Relaxed point defects in Bi2SeO5 (Aem2)

Each is one defect in a periodic cell, named by the atoms that it adds and removes. Nearby atoms may have rearranged, and its site needn't be the most stable one. Unless it was free, the lattice is the bulk crystal's, which may come from another functional.

One interstitial H atom (Bi24HO60Se12, charge +1), loosely relaxed in r2SCAN+rVV10:
97
Lattice="-11.3243 0 0 0 8.1218 8.2126 0 8.1218 -8.2126" pbc="T T T"
O -11.311 8.1 -6.911
Se -4.032 9.547 -5.791
Se -7.251 6.745 -5.715
Bi -1.262 6.744 -5.678
Bi -10.05 9.52 -5.692
O -2.523 9.112 -5.142
O -8.727 7.249 -5.028
O -4.737 10.506 -4.571
O -6.556 5.757 -4.508
O -11.246 5.429 -4.369
O -0.064 10.781 -4.356
O -11.318 8.108 -4.159
O -3.396 5.59 -4.089
O -7.936 10.599 -4.112
O -9.05 4.03 -3.489
O -2.279 12.206 -3.432
Se -4.08 6.734 -2.988
Se -7.235 9.484 -2.985
Bi -7.057 4.048 -2.933
Bi -1.229 4.06 -2.942
Bi -10.043 6.743 -2.924
Bi -1.253 9.496 -2.934
Bi -4.29 12.183 -2.898
Bi -10.002 12.172 -2.762
O -2.621 7.278 -2.292
O -8.69 8.96 -2.272
O -4.767 2.412 -1.784
O -4.779 5.742 -1.784
O -6.556 10.519 -1.807
O -6.531 13.885 -1.8
O -0.097 5.451 -1.652
O -0.134 2.654 -1.645
O -11.231 10.762 -1.62
O -11.242 13.572 -1.627
O -7.925 2.505 -1.374
O -7.938 5.583 -1.373
O -11.308 8.12 -1.423
O -3.403 10.658 -1.366
O -3.421 13.689 -1.361
O -2.412 4.205 -0.77
O -9.031 12.263 -0.717
Se -7.219 1.381 -0.266
Se -7.249 6.72 -0.27
Se -4.07 9.513 -0.259
Se -4.062 14.843 -0.253
Bi -1.239 1.235 -0.2
Bi -1.267 6.782 -0.22
Bi -10.047 9.488 -0.185
Bi -7.028 12.203 -0.166
Bi -10.001 14.799 -0.211
H -1.833 3.903 -0.058
Bi -4.499 4.088 -0.12
Bi -10.022 4.046 -0.043
Bi -1.312 12.173 -0.018
O -2.592 9.012 0.433
O -2.562 15.304 0.426
O -8.654 0.859 0.484
O -8.699 7.233 0.462
O -6.5 2.426 0.899
O -6.543 5.683 0.908
O -4.764 10.503 0.946
O -4.766 13.867 0.956
O -11.288 2.645 1.071
O -11.263 5.457 1.083
O -0.07 10.766 1.122
O -0.052 13.572 1.122
O -3.434 2.604 1.298
O 0.001 8.12 1.306
O -3.493 5.558 1.351
O -7.92 10.667 1.362
O -7.912 13.708 1.396
O -9.059 3.993 2.008
O -2.268 12.182 2.031
Bi -10.068 6.741 2.533
Se -4.068 6.728 2.482
Se -7.265 9.511 2.468
Bi -1.285 9.475 2.533
Bi -7.076 4.035 2.607
Bi -4.269 12.175 2.587
Bi -9.977 12.161 2.661
Bi -1.324 4.061 2.775
O -2.547 7.151 3.116
O -8.745 9.024 3.164
O -4.766 5.764 3.702
O -6.554 10.495 3.669
O -11.269 10.802 3.848
O -0.057 5.457 3.861
O -0.001 8.124 4.047
O -7.941 5.58 4.126
O -3.385 10.636 4.12
Se -7.243 6.743 5.207
Se -4.094 9.513 5.235
Bi -1.267 6.721 5.276
Bi -10.057 9.499 5.291
O -8.701 7.267 5.921
O -2.648 8.938 5.929
O -11.288 8.088 6.783

One interstitial H atom (Bi24HO60Se12, charge -1), loosely relaxed in r2SCAN+rVV10:
97
Lattice="-11.3243 0 0 0 8.1218 8.2126 0 8.1218 -8.2126" pbc="T T T"
O -0.051 8.085 -6.929
Se -7.233 6.797 -5.756
Bi -1.379 6.574 -5.728
Bi -10.149 9.398 -5.654
Se -4.065 9.553 -5.743
O -8.719 7.299 -5.079
O -2.654 8.96 -5.004
O -6.498 5.943 -4.481
O -4.783 10.532 -4.538
O -11.255 5.411 -4.426
O -0.143 10.741 -4.383
O -0.007 8.065 -4.153
O -7.927 10.638 -4.206
O -3.242 5.672 -3.997
O -8.998 4.272 -3.509
O -2.304 12.436 -3.546
O -4.211 3.264 -2.984
Bi -6.983 4.198 -2.98
Bi -10.038 6.631 -2.998
Se -4.044 6.793 -2.974
Se -7.253 9.555 -3.034
Bi -4.293 12.275 -2.954
Bi -1.251 9.398 -2.914
Bi -1.325 3.925 -2.772
Bi -10.004 12.115 -2.773
O -8.717 9.053 -2.333
O -2.673 7.392 -2.135
O -6.587 10.623 -1.877
O -4.807 5.824 -1.784
O -6.441 13.955 -1.828
O -0.058 5.402 -1.668
O -11.278 13.541 -1.685
O -0.002 2.622 -1.594
O -3.426 10.615 -1.609
O -11.223 10.734 -1.609
O -7.618 2.448 -1.541
O -11.318 8.054 -1.414
O -7.888 5.581 -1.342
O -3.397 13.655 -1.338
O -4.236 1.614 -1.031
O -9.01 12.437 -0.781
O -2.231 4.155 -0.739
Bi -4.246 3.943 -0.302
Se -7.198 6.753 -0.277
Se -4.043 9.622 -0.336
Se -4.111 14.842 -0.271
Bi -1.237 1.289 -0.197
Se -7.257 1.386 -0.242
Bi -1.257 6.636 -0.234
Bi -10.07 9.396 -0.172
Bi -7.002 12.263 -0.192
Bi -10.054 14.758 -0.243
Bi -9.983 3.962 -0.058
Bi -1.339 12.067 0.019
O -8.854 1.145 0.304
O -8.662 7.27 0.438
O -2.541 9.305 0.394
O -2.617 15.348 0.417
O -4.775 10.795 0.678
O -6.585 2.43 0.94
O -6.484 5.793 0.936
O -4.829 13.902 0.933
O -11.201 5.407 1.05
O -0.062 13.525 1.045
O -11.278 2.633 1.107
O -7.92 10.623 1.214
O -0.057 10.719 1.151
O -3.497 5.47 1.331
O -11.281 8.047 1.307
O -7.885 13.682 1.446
O -3.328 2.626 1.459
O -9.006 4.238 1.985
O -2.223 12.4 2.052
Se -4.026 6.736 2.365
Se -7.231 9.556 2.393
Bi -7.015 4.09 2.546
Bi -9.96 6.619 2.487
Bi -1.322 4.039 2.646
Bi -1.195 9.36 2.612
Bi -4.211 11.959 2.679
Bi -9.996 12.127 2.695
O -2.475 7.124 2.991
H -3.552 10.193 3.003
O -8.674 9.04 3.123
O -6.567 10.652 3.522
O -4.788 5.913 3.649
O -0.015 5.412 3.813
O -11.173 10.713 3.875
O -11.244 8.036 4.046
O -7.893 5.585 4.15
Bi -1.277 6.601 5.191
Se -7.209 6.78 5.191
Bi -10.035 9.385 5.318
O -2.285 9.563 5.41
Se -3.998 9.698 5.494
O -8.659 7.268 5.946
O -11.317 8.067 6.759

One interstitial H atom (Bi24HO60Se12, atomic moments summing to 0.6 μB), loosely relaxed in r2SCAN+rVV10:
97
Lattice="-11.3243 0 0 0 8.1218 8.2126 0 8.1218 -8.2126" pbc="T T T"
H -5.042 8.069 -7.831
O -0.007 8.154 -6.899
Se -7.252 6.725 -5.733
Bi -1.253 6.794 -5.658
Se -4.101 9.506 -5.732
Bi -10.038 9.55 -5.691
O -8.714 7.242 -5.035
O -2.644 8.986 -5.012
O -6.568 5.705 -4.54
O -4.85 10.477 -4.544
O -11.229 5.499 -4.375
O -0.076 10.801 -4.408
O -0.011 8.155 -4.158
O -3.42 5.588 -4.119
O -7.92 10.648 -4.091
O -9.032 3.885 -3.507
O -2.3 11.965 -3.507
Se -4.083 6.727 -2.999
Se -7.238 9.496 -2.999
Bi -1.32 9.595 -2.974
Bi -7.05 4.025 -2.921
Bi -10.089 6.819 -2.917
Bi -4.276 12.145 -2.905
Bi -1.323 4.093 -2.779
Bi -10.007 12.219 -2.776
O -2.619 7.233 -2.294
O -8.701 8.993 -2.28
O -4.828 2.349 -1.815
O -4.784 5.72 -1.806
O -6.517 10.483 -1.805
O -6.538 13.877 -1.791
O -0.071 2.685 -1.658
O -11.254 10.804 -1.659
O -0.106 5.499 -1.64
O -11.232 13.623 -1.639
O -7.927 5.57 -1.395
O -0.003 8.146 -1.405
O -3.343 13.631 -1.418
O -7.939 2.542 -1.337
O -3.408 10.626 -1.341
O -2.299 3.982 -0.753
O -9.037 12.136 -0.753
Se -7.225 1.383 -0.266
Se -7.27 6.716 -0.276
Se -4.087 14.817 -0.303
Bi -1.278 1.431 -0.219
Bi -4.285 4.044 -0.182
Bi -1.265 6.784 -0.191
Bi -10.058 9.541 -0.215
Se -4.104 9.48 -0.25
Bi -7.051 12.18 -0.184
Bi -10.067 14.907 -0.193
Bi -10.005 4.103 -0.04
Bi -1.332 12.219 -0.04
O -8.741 7.217 0.419
O -2.645 15.36 0.404
O -8.655 0.838 0.477
O -2.654 8.96 0.476
O -6.492 2.368 0.925
O -6.573 5.718 0.927
O -4.821 10.478 0.939
O -4.798 13.786 0.853
O -11.249 2.682 1.077
O -11.231 5.496 1.107
O -0.092 10.799 1.085
O -0.103 13.621 1.095
O -3.425 5.586 1.34
O 0 8.152 1.326
O -3.411 2.544 1.399
O -7.917 10.684 1.406
O -7.921 13.715 1.355
O -9.029 3.941 1.983
O -2.305 12.134 1.982
Se -4.068 6.719 2.478
Se -7.235 9.5 2.463
Bi -1.284 9.531 2.532
Bi -7.043 4.03 2.555
Bi -10.079 6.793 2.558
Bi -4.287 12.164 2.555
Bi -1.319 4.095 2.688
Bi -10.018 12.215 2.682
O -2.586 7.212 3.153
O -8.695 8.986 3.182
O -4.741 5.708 3.682
O -6.495 10.453 3.675
O -0.108 5.494 3.846
O -11.254 10.804 3.812
O -7.908 5.562 4.111
O -11.321 8.158 4.052
O -3.422 10.67 4.115
Se -7.248 6.729 5.205
Se -4.095 9.501 5.197
Bi -10.018 9.585 5.242
Bi -1.247 6.816 5.297
O -8.714 7.239 5.902
O -2.628 9.006 5.911
O -0.001 8.152 6.796

Pb in place of one Bi atom (Bi23O60PbSe12, charge -1), relaxed in r2SCAN+rVV10:
96
Lattice="-11.3243 0 0 0 8.1218 8.2126 0 8.1218 -8.2126" pbc="T T T"
O -11.317 8.122 -6.893
Se -7.242 6.748 -5.748
Bi -1.258 6.753 -5.691
Bi -10.038 9.528 -5.698
Se -4.053 9.485 -5.737
O -2.544 9.002 -5.099
O -8.703 7.263 -5.037
O -6.528 5.769 -4.543
O -4.734 10.389 -4.464
O -11.229 5.468 -4.416
O -0.095 10.772 -4.408
O -11.308 8.124 -4.151
O -3.422 5.592 -4.128
O -8.015 10.603 -4.004
O -9.029 4.065 -3.519
O -2.308 12.18 -3.508
Se -4.098 6.744 -3.028
Se -7.264 9.47 -2.968
Bi -1.252 9.502 -2.957
Bi -7.045 4.06 -2.922
Bi -10.061 6.717 -2.947
Bi -4.301 12.182 -2.947
Bi -1.363 4.061 -2.776
Bi -9.967 12.181 -2.807
O -2.639 7.257 -2.316
O -8.668 8.874 -2.203
O -4.812 2.37 -1.832
O -4.806 5.754 -1.829
O -6.541 10.473 -1.773
O -6.539 13.906 -1.754
O -0.144 2.634 -1.686
O -0.14 5.484 -1.682
O -11.211 10.759 -1.675
O -11.206 13.607 -1.676
O -7.921 2.533 -1.403
O -7.915 5.582 -1.395
O -0.008 8.116 -1.415
O -3.423 10.683 -1.366
O -3.426 13.681 -1.364
O -2.343 4.051 -0.765
O -9.021 12.184 -0.774
Se -7.247 1.341 -0.332
Se -7.247 6.787 -0.334
Se -4.09 9.514 -0.283
Se -4.084 14.852 -0.279
Bi -1.276 1.386 -0.213
Bi -4.334 4.06 -0.171
Bi -1.277 6.741 -0.213
Bi -10.053 9.477 -0.205
Bi -7.038 12.181 -0.2
Bi -10.053 14.885 -0.206
Bi -1.316 12.181 -0.063
Bi -9.948 4.063 0.015
O -8.718 0.894 0.425
O -8.723 7.231 0.417
O -2.628 9.005 0.425
O -2.616 15.353 0.425
O -6.467 2.279 0.838
O -6.459 5.866 0.844
O -4.809 10.485 0.927
O -4.802 13.883 0.936
O -11.241 2.645 1.062
O -11.253 5.475 1.058
O -0.095 10.773 1.066
O -0.097 13.59 1.069
O -11.313 8.116 1.313
O -3.439 2.566 1.394
O -3.435 5.55 1.396
O -7.919 10.649 1.371
O -7.914 13.705 1.378
O -2.311 12.178 1.947
O -9.083 4.111 1.999
Bi -10.025 6.687 2.504
Se -4.041 6.759 2.474
Se -7.237 9.494 2.463
Bi -1.25 9.483 2.522
Bi -4.29 12.18 2.537
Pb -6.965 4.074 2.572
Bi -1.332 4.058 2.683
Bi -10 12.182 2.67
O -2.529 7.236 3.112
O -8.69 8.975 3.185
O -4.725 5.861 3.749
O -6.523 10.487 3.658
O -0.092 5.465 3.805
O -11.228 10.775 3.795
O -11.309 8.118 4.065
O -3.415 10.646 4.088
O -8.013 5.642 4.228
Se -4.102 9.499 5.186
Bi -1.249 6.74 5.254
Se -7.264 6.78 5.26
Bi -10.062 9.522 5.265
O -2.65 8.977 5.906
O -8.668 7.379 6.022
O -0.007 8.128 6.803

Pb in place of one Bi atom (Bi23O60PbSe12, charge +1), loosely relaxed in r2SCAN+rVV10:
96
Lattice="-11.3243 0 0 0 8.1218 8.2126 0 8.1218 -8.2126" pbc="T T T"
O -0.002 8.142 -6.907
Se -4.072 9.507 -5.758
Se -7.251 6.707 -5.702
Bi -1.275 6.774 -5.681
Bi -10.039 9.526 -5.691
O -8.722 7.252 -5.043
O -2.625 8.987 -5.017
O -4.798 10.517 -4.58
O -6.596 5.724 -4.447
O -0.066 10.798 -4.392
O -11.249 5.495 -4.349
O -11.318 8.152 -4.181
O -7.924 10.716 -4.167
O -3.377 5.56 -4.124
O -9.06 3.971 -3.527
O -2.279 12.13 -3.5
Se -7.268 9.554 -3.062
Se -4.026 6.71 -3.01
Bi -10.035 6.825 -2.965
Bi -1.28 9.539 -2.961
Bi -7.109 4.046 -2.908
Bi -4.269 12.178 -2.933
Bi -1.238 4.085 -2.78
Bi -10.016 12.206 -2.776
O -8.75 9.066 -2.371
O -2.536 7.175 -2.321
O -4.774 2.396 -1.817
O -4.756 5.724 -1.818
O -6.563 10.513 -1.839
O -6.578 13.856 -1.834
O -11.226 2.754 -1.578
O -11.232 5.408 -1.57
O -11.262 10.799 -1.645
O -11.252 13.609 -1.638
O -11.295 8.123 -1.444
O -3.401 10.648 -1.368
O -3.397 13.721 -1.382
O -8.198 2.701 -1.162
O -8.209 5.398 -1.171
O -2.225 4.039 -0.745
O -9.046 12.16 -0.732
Se -7.322 1.451 -0.284
Se -7.352 6.666 -0.293
Se -4.075 9.49 -0.277
Se -4.055 14.877 -0.278
Bi -1.231 1.401 -0.192
Bi -4.219 4.061 -0.204
Bi -1.219 6.769 -0.183
Bi -10.051 9.552 -0.222
Bi -7.045 12.187 -0.195
Bi -10.06 14.872 -0.212
Pb -10.038 4.078 -0.128
Bi -1.334 12.205 -0.051
O -2.605 8.965 0.418
O -2.577 15.395 0.406
O -8.635 0.747 0.524
O -8.683 7.371 0.481
O -6.491 2.326 0.913
O -6.538 5.809 0.927
O -4.775 10.471 0.934
O -4.746 13.895 0.937
O -11.216 2.671 1.086
O -11.199 5.483 1.092
O -0.085 10.795 1.092
O -0.091 13.609 1.099
O -3.364 5.623 1.34
O -0.006 8.141 1.306
O -3.36 2.519 1.36
O -7.909 10.704 1.419
O -7.911 13.679 1.41
O -8.955 4.011 1.751
O -2.284 12.15 1.984
Bi -6.988 4.06 2.475
Se -4.066 6.742 2.457
Bi -10.056 6.781 2.538
Se -7.236 9.543 2.5
Bi -1.298 9.527 2.519
Bi -4.272 12.182 2.546
Bi -1.299 4.082 2.684
Bi -10.042 12.2 2.669
O -2.616 7.26 3.189
O -8.705 9.006 3.178
O -4.773 5.71 3.628
O -6.545 10.51 3.745
O -0.079 5.49 3.831
O -11.274 10.789 3.852
O -7.923 5.534 4.042
O -11.317 8.142 4.029
O -3.374 10.695 4.104
Se -7.273 6.697 5.151
Bi -10.009 9.509 5.226
Se -4.036 9.538 5.203
Bi -1.257 6.786 5.271
O -8.755 7.195 5.831
O -2.553 9.065 5.902
O -11.291 8.166 6.769

Pb in place of one Bi atom (Bi23O60PbSe12, atomic moments summing to 0.9 μB), loosely relaxed in r2SCAN+rVV10:
96
Lattice="-11.3243 0 0 0 8.1218 8.2126 0 8.1218 -8.2126" pbc="T T T"
O -0.002 8.123 -6.887
Se -4.134 9.525 -5.766
Se -7.247 6.736 -5.749
Bi -1.277 6.725 -5.695
Bi -10.069 9.489 -5.681
O -8.72 7.239 -5.051
O -2.722 9.004 -4.979
O -4.879 10.586 -4.635
O -6.535 5.762 -4.538
O -11.233 5.47 -4.411
O -0.116 10.761 -4.412
O -0.006 8.12 -4.159
O -3.409 5.589 -4.116
O -7.932 10.701 -4.042
O -9.03 4.062 -3.503
O -2.32 12.163 -3.512
Bi -10.063 6.736 -2.959
Se -4.081 6.738 -3.012
Se -7.24 9.513 -3.004
Bi -7.039 4.056 -2.934
Bi -1.272 9.506 -2.942
Bi -4.305 12.174 -2.932
Bi -1.337 4.057 -2.79
Bi -9.978 12.177 -2.794
O -2.616 7.244 -2.303
O -8.697 8.983 -2.291
O -4.8 2.374 -1.828
O -4.789 5.742 -1.818
O -6.507 10.468 -1.785
O -6.501 13.903 -1.761
O -0.098 2.646 -1.679
O -0.097 5.468 -1.669
O -11.224 10.77 -1.664
O -11.211 13.597 -1.664
O -7.915 2.534 -1.376
O -7.909 5.569 -1.359
O -11.319 8.12 -1.424
O -3.414 10.64 -1.392
O -3.418 13.702 -1.381
O -2.299 4.022 -0.772
O -9.008 12.177 -0.781
Se -7.231 1.384 -0.279
Se -7.229 6.751 -0.293
Se -4.083 9.497 -0.278
Se -4.074 14.862 -0.279
Bi -1.273 1.394 -0.225
Bi -4.287 4.05 -0.196
Bi -1.269 6.75 -0.221
Bi -10.053 9.496 -0.21
Bi -7.026 12.178 -0.188
Bi -10.053 14.87 -0.207
Bi -9.992 4.064 -0.059
Bi -1.325 12.18 -0.055
O -8.688 7.247 0.438
O -2.616 8.991 0.425
O -2.599 15.36 0.418
O -8.687 0.889 0.455
O -6.476 2.362 0.899
O -6.448 5.816 0.901
O -4.78 10.5 0.918
O -4.783 13.882 0.931
O -11.218 2.648 1.069
O -11.241 5.468 1.057
O -0.099 10.764 1.073
O -0.096 13.592 1.071
O -3.401 2.514 1.345
O -3.392 5.593 1.336
O -11.316 8.107 1.312
O -7.917 10.653 1.366
O -7.908 13.694 1.37
O -9.107 4.203 1.999
O -2.291 12.212 1.971
Se -4.124 6.704 2.436
Pb -7.05 4.097 2.547
Bi -10.03 6.68 2.505
Se -7.237 9.502 2.465
Bi -1.249 9.48 2.527
Bi -4.278 12.188 2.543
Bi -1.345 4.057 2.686
Bi -9.992 12.182 2.684
O -2.716 7.211 3.238
O -8.69 8.983 3.18
O -4.886 5.639 3.56
O -6.525 10.499 3.66
O -0.109 5.468 3.802
O -11.229 10.767 3.797
O -0.007 8.121 4.061
O -3.398 10.662 4.097
O -7.935 5.581 4.2
Se -7.227 6.753 5.243
Se -4.079 9.508 5.19
Bi -1.258 6.743 5.272
Bi -10.055 9.498 5.255
O -2.622 8.996 5.911
O -8.674 7.294 5.964
O -11.318 8.125 6.798
